Relaxed structures: amorphous SiO2/HfO2 with an oxide layer of 75% Zr and 25% Bi

Each slab has the added oxide between SiO2 below and HfO2 above. Learned potentials melted, quenched and relaxed it. DFT then relaxed only its middle, for up to 12 steps.

A slab (Bi2Hf24O111Si24Zr6), relaxed in r2SCAN:
167
Lattice="10.5 0 0 0 10.5 0 0 0 29" pbc="T T F"
O 0.204 5.249 5.061
O 2.096 7.242 5.195
O 9.776 2.42 5.316
O 10 7.893 5.417
O 7.37 8.236 5.4
O 7.091 1.838 5.462
O 4.869 7.239 5.531
O 8.949 10.359 5.525
Si 0.604 6.722 5.682
Si 8.625 1.405 5.948
Si 10.411 3.842 5.898
Si 3.409 7.758 6.039
Si 8.78 8.806 5.998
O 4.255 3.054 6.066
O 3.461 9.398 6.064
Si 5.748 2.313 6.349
Si 6.324 7.329 6.252
O 7.015 5.874 6.441
O 1.421 3.504 6.481
O 9.135 4.276 6.811
O 5.224 0.851 6.87
Si 2.862 2.906 6.988
Si 3.783 0.12 7.095
O 2.651 1.291 7.057
O 6.499 3.457 7.221
Si 7.624 4.631 7.265
O 0.657 6.54 7.299
O 3.221 7.095 7.517
O 8.755 1.414 7.591
O 8.639 8.682 7.647
O 6.136 8.044 7.716
Si 1.826 6.92 8.341
O 3.176 3.6 8.446
Si 7.291 8.768 8.606
O 3.758 9.966 8.556
O 7.843 4.937 8.829
O 7.026 10.352 8.854
Si 8.048 1.084 9.014
O 1.711 8.377 9.13
O 2.018 5.798 9.44
O 7.165 2.344 9.498
Si 2.511 4.283 9.773
Si 2.886 9.397 9.817
O 7.69 7.99 9.948
O 9.208 0.645 10.024
Si 7.555 3.826 10.033
Bi 9.741 7.496 9.963
O 1.103 3.679 10.34
O 2.269 0.216 10.523
O 8.966 3.499 10.758
O 3.702 4.257 10.819
O 3.694 8.538 10.921
O 6.387 4.35 10.984
Si 10.343 4.209 11.235
O 9.933 5.804 11.257
O 10.167 9.012 11.281
Si 9.651 0.029 11.455
O 4.931 6.4 11.624
Si 4.976 4.804 11.67
O 0.304 1.041 12.021
Si 1.905 0.652 12.073
Si 4.616 7.895 12.131
O 5.994 8.721 12.187
O 8.459 0.036 12.548
O 2.766 1.829 12.735
O 0.035 3.988 12.818
O 1.985 9.801 12.924
O 4.843 4.2 13.136
O 1.069 6.945 13.143
Zr 7.495 8.98 13.381
O 8.531 7.369 13.459
Zr 9.955 5.925 13.597
O 4.023 7.842 13.67
O 5.53 1.343 13.938
Bi 8.989 2.47 13.874
Zr 4.065 2.636 14.089
Zr 1.921 8.355 14.178
O 8.234 4.417 14.497
O 6.366 9.354 15.024
O 0.277 5.486 15.287
O 0.395 8.97 15.356
O 3.15 9.539 15.428
O 8.051 1.25 15.47
O 10.292 2.545 15.506
O 2.835 3.606 15.608
O 5.592 3.307 15.717
O 6.548 6.704 15.711
Hf 6.125 0.765 15.764
Hf 4.8 8.148 15.869
O 4.015 1.489 16.078
Zr 7.023 4.622 16.087
Hf 0.967 3.99 16.331
O 3.237 7.024 16.365
O 8.648 8.38 16.494
Si 3.399 0.083 16.624
Si 10.202 8.9 16.794
Si 7.436 7.412 16.945
O 4.825 9.887 17.045
Hf 4.173 3.382 17.332
Zr 9.021 1.778 17.36
O 8.01 3.579 17.481
O 10.006 10.299 17.618
O 2.274 0.325 17.703
O 6.818 1.089 17.694
O 8.123 6.168 17.708
O 6.153 7.999 17.728
O 0.408 5.377 17.822
O 0.561 7.86 17.75
O 0.23 2.863 17.931
O 5.645 4.62 17.917
O 2.643 4.495 18.064
Hf 2.283 6.543 18.087
O 4.246 1.996 18.798
Hf 9.775 6.692 19.056
O 3.693 7.263 19.188
O 8.958 1.38 19.325
Hf 7.164 4.459 19.324
O 9.052 8.462 19.433
Hf 5.946 0.874 19.482
Hf 0.587 4.067 19.54
Hf 2.728 0.728 19.616
O 9.156 4.831 19.679
Hf 5.416 8.021 19.712
O 4.294 9.998 19.72
Hf 9.832 10.219 19.788
O 1.138 6.078 20.008
O 6.67 2.682 20.125
O 6.585 6.256 20.093
O 6.742 9.627 20.145
O 1.294 9.88 20.09
O 1.665 2.468 20.174
O 0.096 0.837 21.791
O 5.345 0.835 21.792
O 0.095 4.335 21.789
O 5.345 4.336 21.794
O 0.094 7.841 21.79
O 5.345 7.834 21.79
O 2.624 0.84 21.986
O 7.874 0.833 21.991
O 2.623 4.339 21.988
O 7.871 4.332 21.988
O 2.622 7.841 21.983
O 7.873 7.837 21.989
Hf 1.509 2.589 22.274
Hf 6.758 2.583 22.277
Hf 1.509 6.09 22.271
Hf 6.759 6.084 22.276
Hf 1.506 9.59 22.272
Hf 6.758 9.585 22.277
Hf 4.092 0.837 23.377
Hf 9.346 0.834 23.379
Hf 4.095 4.337 23.379
Hf 9.346 4.334 23.375
Hf 4.093 7.838 23.374
Hf 9.345 7.837 23.377
O 0.14 2.588 23.747
O 0.141 6.089 23.744
O 0.137 9.59 23.747
O 5.383 9.585 23.745
O 2.947 2.589 23.803
O 5.389 2.585 23.751
O 8.199 2.585 23.804
O 2.949 6.09 23.798
O 5.391 6.089 23.75
O 8.201 6.084 23.799
O 2.942 9.589 23.802
O 8.194 9.586 23.81

A slab (Bi2Hf24O111Si24Zr6), relaxed in r2SCAN:
167
Lattice="10.5 0 0 0 10.5 0 0 0 29" pbc="T T F"
O 7.592 0.254 5.103
O 5.003 0.852 5.093
O 8.409 8.034 5.108
O 10.147 10.115 5.329
O 2.281 0.068 5.38
O 4.732 4.597 5.543
O 7.334 5.437 5.48
O 6.743 2.852 5.649
Si 8.635 9.6 5.631
Si 6.46 1.243 5.763
O 3.147 2.494 5.847
O 2.041 4.934 5.817
Si 3.574 0.929 5.892
O 9.927 5.965 5.913
Si 8.407 6.592 5.939
Si 6.264 4.363 6.098
Si 3.355 4.049 6.231
Si 0.918 10.482 6.278
Si 0.693 5.272 6.684
O 0.814 1.424 7
O 8.428 9.501 7.24
O 0.218 3.897 7.349
O 3.861 0.274 7.367
O 6.341 0.931 7.356
O 7.872 6.981 7.431
O 5.873 8.886 7.547
O 0.94 9.397 7.482
O 6.105 4.55 7.73
O 3.555 4.084 7.857
O 1.153 6.205 7.912
Si 7.405 8.448 7.935
Si 5.293 10.36 8.008
Si 0.314 2.493 8.09
O 9.287 2.164 8.483
Si 4.897 4.13 8.771
Si 0.527 9.408 9.08
O 1.376 2.582 9.303
O 5.271 2.703 9.444
Si 0.638 6.344 9.43
O 9.661 10.242 9.432
O 0.234 7.908 9.583
O 7.324 8.471 9.561
O 5.197 10.122 9.612
Si 9.023 1.177 9.753
O 7.445 1.161 10.031
O 4.982 5.199 10.02
O 9.978 5.354 9.994
O 1.646 10.161 9.997
O 2.013 5.994 10.222
Si 6.037 8.965 10.444
Si 6.385 2.294 10.568
O 5.058 7.705 10.794
Bi 1.558 1.46 10.989
O 9.868 1.822 11.04
O 7.354 3.543 10.971
Si 5.011 6.168 11.333
Zr 9.16 4.208 11.469
O 5.474 1.585 11.719
Si 2.1 5.912 11.812
O 6.594 9.635 11.795
O 3.68 5.735 12.197
O 1.1 4.735 12.366
O 1.674 7.376 12.355
O 6.204 6.097 12.456
Si 6.16 0.436 12.684
O 8.723 5.711 12.753
O 7.426 1.241 13.237
O 9.355 3.3 13.269
Si 7.388 6.022 13.572
O 5.079 10.308 13.712
O 10.174 7.922 13.847
Si 1.256 7.669 13.883
Zr 9.145 1.333 14.229
O 0.664 2.13 14.336
Zr 0.385 4.273 14.304
O 2.184 8.816 14.508
O 7.662 7.398 14.583
O 8.725 9.907 14.557
O 1.504 6.254 14.675
O 6.918 5.056 14.814
Si 9.043 8.395 14.888
Hf 4.003 9.422 15.051
O 4.528 7.143 15.222
O 2.221 3.838 15.259
Zr 3.201 5.596 15.662
O 3.27 0.718 15.779
O 8.432 2.09 15.855
O 9.814 4.798 15.905
O 5.686 1.836 16.056
Hf 1.688 1.949 16.063
Zr 6.817 3.365 16.303
Zr 6.291 6.647 16.331
O 0.25 0.579 16.391
O 4.952 4.717 16.401
O 9.607 8.182 16.368
O 5.053 9.191 16.696
Hf 4.468 1.187 17.498
O 0.422 2.911 17.524
O 7.316 5.181 17.506
O 2.707 5.802 17.54
Hf 9.546 1.253 17.749
O 7.511 7.741 17.738
O 3.008 2.663 17.769
Hf 9.522 4.63 17.852
O 8.271 2.95 18.04
Si 9.281 8.248 18
O 5.149 6.696 18.141
O 8.679 9.919 18.111
O 3.026 10.101 18.078
O 5.551 2.892 18.33
O 9.691 6.598 18.343
Hf 4.359 4.673 18.463
Hf 4.505 8.693 18.616
O 5.547 0.054 18.834
O 0.305 8.751 18.755
O 0.375 1.14 19.341
Hf 1.673 2.853 19.42
O 0.41 4.507 19.411
Bi 1.281 6.504 19.37
Hf 7.012 6.557 19.478
Hf 1.691 10.048 19.545
Hf 7.261 9.876 19.622
Hf 7.051 3.22 19.668
O 3.005 4.497 19.933
O 5.761 4.896 19.874
O 7.959 1.287 20.008
O 8.284 4.803 19.991
O 8.421 8.167 20.03
O 2.986 8.344 19.974
O 5.904 8.282 19.971
O 2.889 1.268 20.083
O 1.827 2.987 21.672
O 7.075 2.991 21.683
O 1.824 6.492 21.676
O 7.071 6.493 21.689
O 1.822 9.983 21.672
O 7.07 9.986 21.684
O 4.356 2.987 21.873
O 9.603 2.989 21.877
O 4.354 6.487 21.87
O 9.6 6.488 21.877
O 4.351 9.984 21.878
O 9.598 9.984 21.881
Hf 3.242 1.235 22.155
Hf 8.49 1.236 22.166
Hf 3.24 4.736 22.154
Hf 8.488 4.737 22.169
Hf 3.237 8.235 22.157
Hf 8.484 8.237 22.171
Hf 0.58 2.985 23.26
Hf 5.825 2.985 23.266
Hf 0.575 6.485 23.262
Hf 5.819 6.486 23.27
Hf 0.579 9.983 23.262
Hf 5.824 9.984 23.27
O 1.873 1.233 23.625
O 7.12 1.238 23.637
O 1.873 4.732 23.629
O 7.12 4.733 23.644
O 1.873 8.238 23.636
O 7.12 8.241 23.649
O 4.678 1.237 23.689
O 9.933 1.236 23.689
O 4.677 4.739 23.686
O 9.932 4.739 23.691
O 4.676 8.233 23.689
O 9.931 8.233 23.693

A slab (Bi2Hf24O111Si24Zr6), relaxed in r2SCAN:
167
Lattice="10.5 0 0 0 10.5 0 0 0 30" pbc="T T F"
O 1.678 7.81 5.446
O 2.26 10.498 5.679
O 1.025 2.388 5.888
O 1.518 5.007 5.944
O 9.948 6.637 5.911
O 4.038 8.484 6.098
O 7.526 5.428 6.217
Si 1.042 6.544 6.227
Si 2.509 8.99 6.204
O 3.497 2.172 6.544
Si 2.102 1.363 6.554
O 5.747 3.474 6.619
O 9.637 4.157 6.637
O 5.216 6.1 6.579
O 5.687 0.768 6.704
Si 0.705 3.779 6.663
Si 9.001 5.64 6.765
Si 6.244 4.941 7.064
Si 4.938 7.596 7.106
Si 4.978 2.168 7.158
O 6.199 8.6 7.378
O 1.365 6.654 7.826
O 2.074 9.091 7.756
Si 6.011 10.142 7.845
O 1.629 1.094 8.102
O 0.963 3.523 8.266
O 8.922 6.267 8.257
O 7.383 0.137 8.513
O 4.189 7.248 8.475
O 9.574 1.588 8.562
O 6.573 4.87 8.671
O 4.911 2.234 8.801
Si 1.471 7.997 8.752
Si 0.591 2.062 8.906
O 4.709 10.22 8.871
O 10.448 8.305 9.179
Si 8.236 1.189 9.381
Si 9.492 7.046 9.536
O 7.47 2.579 9.559
Si 4.622 1.01 9.843
Si 6.958 4.024 10.002
Si 3.892 7.334 10.067
O 2.342 7.824 10.093
O 10.349 5.957 10.427
O 0.664 2.122 10.523
O 8.294 7.639 10.457
O 4.058 5.893 10.732
O 8.656 0.518 10.772
O 3.296 1.163 10.77
O 5.827 0.873 10.919
O 8.161 4.677 10.86
O 4.822 8.351 10.914
O 5.734 3.921 11.021
O 3.24 3.633 11.606
Si 9.5 5.189 11.575
Si 4.479 4.687 11.714
Si 3.237 2.118 12.111
Si 0.375 2.401 12.078
Si 8.218 7.734 12.081
O 10.281 3.915 12.26
Si 8.641 0.313 12.364
Si 5.776 0.774 12.536
Si 5.246 8.284 12.49
O 9.085 6.415 12.617
O 6.708 7.555 12.582
O 8.761 9.2 12.57
O 9.938 1.251 12.834
O 1.772 2.012 12.873
O 7.319 1.027 13.012
O 4.547 1.746 13.024
O 5.438 9.797 13.036
O 4.755 5.004 13.239
O 4.191 7.594 13.419
O 1.991 5.719 14.506
Zr 3.854 6.095 14.747
Zr 0.559 0.826 15.025
O 9.633 10.024 15.014
O 2.277 10.332 14.984
Bi 0.172 6.377 15.188
O 10.48 2.705 15.518
O 4.771 4.875 16.146
O 3.726 7.697 16.111
O 0.751 8.081 16.266
Bi 5.881 8.826 16.452
O 8.165 7.615 16.579
Zr 2.516 9.261 16.618
O 7.842 4.954 16.71
O 7.734 2.419 16.811
Hf 9.457 9.191 16.846
O 0.359 5.264 16.946
O 7.615 10.169 16.892
O 0.664 0.192 17.009
Zr 9.494 3.604 16.956
Zr 6.175 3.823 16.992
O 4.355 10.241 17.103
Hf 7.936 6.473 18.212
O 5.887 7.548 18.259
Hf 7.648 1.067 18.365
O 5.692 2.289 18.351
O 9.745 2.257 18.471
O 9.755 7.527 18.511
O 2.496 1.935 18.733
O 6.058 4.919 18.729
O 2.534 7.265 18.663
O 2.418 9.905 18.747
O 2.6 4.779 18.842
O 9.379 10.153 18.792
O 9.334 4.888 18.866
Hf 4.219 0.752 19.023
Zr 0.816 6.02 18.998
O 6.115 10.33 19.05
Hf 0.771 0.818 19.068
Hf 4.232 6.087 19.062
O 7.715 2.219 20.108
O 7.736 7.459 20.056
Hf 2.516 3.329 20.279
Hf 6.041 3.452 20.324
Hf 9.415 3.458 20.335
Hf 2.493 8.571 20.304
Hf 6.125 8.737 20.285
Hf 9.465 8.672 20.299
O 4.351 7.488 20.449
O 4.314 2.248 20.503
O 0.709 2.25 20.527
O 0.753 7.456 20.515
O 0.739 4.753 20.678
O 4.324 4.803 20.71
O 0.741 9.998 20.695
O 4.168 9.997 20.689
O 7.714 4.606 20.874
O 7.807 9.837 20.869
O 2.504 3.559 22.426
O 6.007 3.559 22.427
O 9.507 3.561 22.429
O 2.506 8.809 22.414
O 6.003 8.812 22.415
O 9.507 8.815 22.413
O 2.505 0.836 22.609
O 6.006 0.836 22.613
O 9.506 0.84 22.611
O 2.506 6.083 22.62
O 6.007 6.084 22.619
O 9.507 6.086 22.609
Hf 0.755 4.969 22.91
Hf 4.256 4.969 22.911
Hf 7.757 4.968 22.911
Hf 0.755 10.221 22.896
Hf 4.254 10.22 22.895
Hf 7.756 10.223 22.896
Hf 2.506 2.302 24.005
Hf 6.006 2.301 24.007
Hf 9.506 2.302 24.009
Hf 2.506 7.558 24.002
Hf 6.007 7.558 24.001
Hf 9.507 7.556 23.996
O 0.756 1.152 24.427
O 4.254 1.153 24.425
O 7.756 1.153 24.429
O 0.757 3.595 24.381
O 4.254 3.595 24.38
O 7.755 3.595 24.383
O 0.751 6.408 24.431
O 4.256 6.408 24.434
O 7.76 6.409 24.431
O 0.755 8.848 24.367
O 4.254 8.849 24.368
O 7.752 8.848 24.364

A slab (Bi2Hf24O111Si24Zr6), relaxed in r2SCAN:
167
Lattice="10.5 0 0 0 10.5 0 0 0 30" pbc="T T F"
O 0.426 2.668 5.447
O 5.72 2.302 5.512
O 3.056 2.138 5.569
O 8.345 2.953 5.6
O 6.562 4.777 6.078
Si 6.883 3.196 6.207
Si 9.728 3.36 6.308
Si 4.426 1.811 6.36
Si 1.737 2.535 6.403
O 10.031 4.957 6.433
O 4.343 6.039 6.402
O 3.531 8.483 6.481
O 1.696 6.511 6.581
O 4.562 0.267 6.737
Si 3.181 6.99 6.982
Si 5.746 5.693 7.127
O 1.871 3.975 7.172
Si 0.891 5.282 7.273
O 1.403 1.349 7.479
O 6.633 6.939 7.615
Si 4.098 9.515 7.603
O 4.299 2.592 7.784
O 6.863 2.815 7.802
O 9.836 2.84 7.862
O 9.449 0.381 8.337
Si 0.095 1.511 8.435
O 5.412 4.876 8.488
O 5.341 8.984 8.493
Si 5.512 3.273 8.602
O 3.284 7.019 8.617
O 7.892 8.933 8.664
O 0.522 5.616 8.811
Si 6.588 8.017 8.819
O 2.936 9.624 8.755
Si 8.626 10.105 9.515
Si 2.688 8.212 9.559
O 1.133 7.912 9.845
O 0.746 1.545 9.898
O 7.537 0.578 10.242
O 5.463 2.949 10.153
Si 0.385 6.484 10.156
O 6.255 7.626 10.387
O 9.358 6.59 10.633
O 9.537 9.561 10.771
O 3.579 8.142 10.9
O 5.271 10.071 11.113
O 1.269 5.693 11.291
Si 5.111 8.462 11.266
Si 1.017 1.879 11.434
Si 6.561 0.462 11.546
O 0.208 3.245 11.697
Si 5.864 3.352 11.678
O 7.042 4.431 11.806
O 2.556 2.096 11.922
O 6.287 1.885 12.236
Si 10.273 9.704 12.211
O 0.43 0.672 12.321
Bi 8.092 6.191 12.329
Si 0.749 4.612 12.361
O 4.513 3.816 12.47
O 0.926 8.565 12.452
O 7.193 10.05 12.694
O 5.342 7.928 12.786
Si 3.195 3.089 13.066
O 9.943 5.204 13.138
O 1.996 4.198 13.351
O 9.408 9.49 13.563
O 2.971 7.616 13.918
Si 1.494 8.277 13.939
Si 4.475 8.277 14.117
Si 7.967 10.038 14.108
O 3.605 2.276 14.418
O 4.287 9.852 14.381
O 8.064 1.012 14.751
O 1.558 9.644 14.845
O 8.179 6.224 14.85
O 0.508 7.423 14.931
O 7.305 8.969 15.096
O 5.085 7.576 15.439
Zr 3.137 0.502 15.533
Bi 10.045 5.362 15.456
O 6.187 3.158 16.043
O 3.634 5.003 16.273
Zr 7.823 2.084 16.385
Zr 7.566 7.428 16.353
O 2.249 2.335 16.506
Zr 4.31 3.147 16.574
O 9.357 3.399 16.682
Zr 0.683 8.695 16.672
Zr 3.947 6.773 16.932
O 4.516 0.903 16.989
O 9.168 8.704 16.972
O 9.755 0.864 17.15
O 2.049 10.191 17.113
O 9.06 6.137 17.235
O 1.968 7.276 17.32
Hf 0.572 2.368 17.497
O 6.038 6.449 17.506
O 7.177 0.798 17.769
O 0.681 4.231 18.353
O 4.533 3.621 18.582
Hf 8.879 10.212 18.552
O 4.049 8.992 18.703
Hf 5.515 0.076 18.812
O 7.467 3.796 18.763
O 7.106 9.059 18.759
O 0.403 9.243 18.831
Hf 9.235 4.96 18.89
O 3.878 6.14 18.946
Hf 2.191 10.444 19.087
O 1.134 1.551 19.168
Hf 5.965 5.276 19.183
Hf 2.008 5.364 19.426
O 7.816 6.278 19.591
O 3.756 0.98 19.665
O 0.112 6.297 19.681
O 8.833 1.125 19.947
O 5.997 1.548 20.155
Hf 4.227 2.75 20.417
Hf 3.994 7.874 20.411
Hf 7.714 2.618 20.463
Hf 0.511 8.044 20.485
Hf 7.267 7.986 20.467
O 5.631 6.732 20.614
O 2.564 4.025 20.727
O 2.242 6.866 20.747
O 9.133 8.894 20.744
O 9.12 4.079 20.807
O 2.199 9.339 20.835
O 5.785 4.028 20.905
O 5.623 9.299 20.857
O 0.478 2.845 22.547
O 3.98 2.845 22.544
O 7.487 2.843 22.547
O 0.477 8.096 22.536
O 3.979 8.097 22.537
O 7.483 8.092 22.539
O 0.477 0.123 22.731
O 3.982 0.123 22.733
O 7.481 0.12 22.728
O 0.476 5.37 22.739
O 3.977 5.37 22.74
O 7.48 5.369 22.739
Hf 2.225 4.256 23.03
Hf 5.728 4.258 23.031
Hf 9.228 4.252 23.034
Hf 2.227 9.509 23.017
Hf 5.729 9.506 23.021
Hf 9.229 9.503 23.017
Hf 0.477 1.588 24.127
Hf 3.98 1.592 24.126
Hf 7.481 1.585 24.126
Hf 0.476 6.844 24.123
Hf 3.976 6.845 24.123
Hf 7.479 6.842 24.126
O 2.228 0.442 24.546
O 5.733 0.441 24.549
O 9.227 0.436 24.547
O 2.23 2.883 24.501
O 5.728 2.883 24.501
O 9.229 2.88 24.509
O 2.225 8.136 24.489
O 5.724 8.138 24.495
O 9.228 8.135 24.495
O 2.225 5.695 24.554
O 5.728 5.697 24.553
O 9.226 5.693 24.556

A slab (Bi2Hf24O111Si24Zr6), relaxed in r2SCAN:
167
Lattice="10.5 0 0 0 10.5 0 0 0 29" pbc="T T F"
O 8.34 2.939 5.05
O 9.342 5.638 5.289
O 2.795 9.296 5.48
O 4.373 0.968 5.638
O 0.444 3.66 5.648
O 0.24 7.899 5.614
Si 9.357 4.074 5.736
O 2.63 5.498 5.754
O 7.881 7.636 6.01
O 5.598 9.187 6.06
O 5.832 3.13 6.178
Si 9.432 7.019 6.157
Si 4.148 9.952 6.185
O 2.979 3.093 6.255
O 5.072 6.774 6.348
Si 1.805 4.212 6.38
Si 1.552 8.604 6.353
Si 4.413 2.364 6.486
Si 7.42 2.819 6.458
Si 6.339 7.835 6.624
Si 3.541 6.37 6.803
O 8.438 3.956 7.134
O 2.469 7.542 7.217
O 0.802 9.751 7.216
O 7.462 1.465 7.391
O 9.897 6.681 7.697
O 1.189 4.68 7.837
O 3.784 10.035 7.778
O 4.423 2.023 8.075
O 3.766 5.393 8.077
O 6.7 7.83 8.202
O 9.77 1.144 8.442
Si 0.62 0.262 8.456
O 1.883 1.278 8.456
Si 3.447 0.871 8.639
Si 0.252 5.694 8.698
Si 8.202 1.289 8.846
O 7.177 5.307 8.887
O 9.765 4.669 9.421
Si 6.665 6.758 9.416
O 7.937 2.766 9.501
Si 8.227 4.336 9.666
Si 4.162 5.313 9.667
O 0.938 6.662 9.742
O 7.647 0.258 9.947
O 5.132 6.594 9.907
O 3.846 0.48 10.138
O 0.632 10.301 10.104
O 4.898 3.938 10.15
O 2.947 5.447 10.712
O 7.569 7.083 10.718
Si 1.536 6.107 11.143
O 8.037 4.662 11.268
O 9.445 1.391 11.443
Si 0.416 0.618 11.55
Si 7.933 0.789 11.495
Si 4.214 0.057 11.633
O 5.544 9.625 11.702
O 1.49 1.82 11.822
O 6.931 1.948 11.946
Hf 5.483 3.31 11.901
O 0.629 5.029 11.867
O 1.703 7.436 12.017
Si 7.49 6.172 12.128
O 3.034 9.693 12.329
O 4.377 1.471 12.437
O 7.95 9.976 12.497
O 6.165 5.193 12.566
Si 6.577 9.113 12.858
Bi 9.693 3.989 12.952
O 6.879 7.543 12.999
Si 2.721 8.222 12.951
O 0.219 10.32 12.966
O 4.068 7.38 13.189
O 4.13 3.921 13.264
O 8.736 5.995 13.255
Bi 2.543 2.282 13.625
Hf 4.833 5.815 14.089
O 1.025 3.88 14.26
O 6.118 9.626 14.312
O 1.969 8.36 14.383
O 8.167 1.45 14.54
Zr 9.456 10.455 14.573
O 2.975 0.199 15.16
O 8.471 4.322 15.332
O 6.356 6.089 15.333
O 3.492 5.422 15.446
Zr 8.3 6.306 15.381
O 9.064 8.611 15.511
Zr 4.963 0.096 15.562
Zr 1.57 5.124 15.698
Si 2.494 9.19 15.668
O 5.563 1.941 15.822
O 10.442 0.982 15.923
Zr 7.554 2.569 16.104
O 10.495 6.299 16.105
O 3.96 8.659 16.167
O 1.357 9.089 16.77
O 1.208 4.13 17.305
Hf 10.097 8.333 17.318
O 7.826 1.101 17.421
O 8.6 6.696 17.634
O 4.938 10.455 17.596
O 9.092 3.384 17.826
O 6.364 3.47 17.772
Hf 10.068 1.474 17.865
O 3.772 3.389 17.857
O 3.43 6.609 17.884
O 5.952 6.869 17.95
Hf 4.662 8.406 18.168
O 9.593 10.027 18.21
Hf 5.054 1.824 18.333
Zr 4.942 5.105 18.251
Hf 10.21 5.217 18.253
O 0.581 7.124 18.604
O 1.194 1.803 18.817
O 6.423 8.899 19.177
Hf 2.365 3.244 19.367
Hf 7.672 3.337 19.437
Hf 7.459 6.949 19.411
Hf 7.854 10.346 19.415
Hf 2.309 6.667 19.529
O 6.5 1.581 19.651
O 1.124 4.913 19.681
O 6.408 5.075 19.673
O 9.023 1.617 19.833
O 8.906 5.122 19.827
O 3.584 8.351 19.803
O 3.795 1.799 19.856
O 3.694 5.068 19.897
O 8.784 8.462 19.91
O 2.508 3.316 21.547
O 7.76 3.316 21.537
O 2.51 6.815 21.548
O 7.761 6.815 21.537
O 2.508 10.317 21.548
O 7.759 10.317 21.538
O 5.034 3.311 21.742
O 10.287 3.313 21.737
O 5.035 6.81 21.74
O 10.288 6.813 21.735
O 5.034 10.311 21.742
O 10.286 10.311 21.738
Hf 3.921 1.562 22.034
Hf 9.174 1.562 22.022
Hf 3.921 5.061 22.034
Hf 9.173 5.062 22.022
Hf 3.923 8.561 22.032
Hf 9.174 8.561 22.021
Hf 1.256 3.311 23.13
Hf 6.511 3.31 23.124
Hf 1.256 6.811 23.129
Hf 6.51 6.81 23.123
Hf 1.256 10.31 23.13
Hf 6.51 10.31 23.124
O 0.11 1.561 23.55
O 2.551 1.565 23.506
O 7.803 1.564 23.494
O 2.551 5.062 23.505
O 7.803 5.063 23.492
O 2.551 8.564 23.504
O 7.802 8.563 23.491
O 5.364 1.56 23.555
O 0.109 5.063 23.551
O 5.363 5.061 23.555
O 0.109 8.56 23.552
O 5.363 8.56 23.555
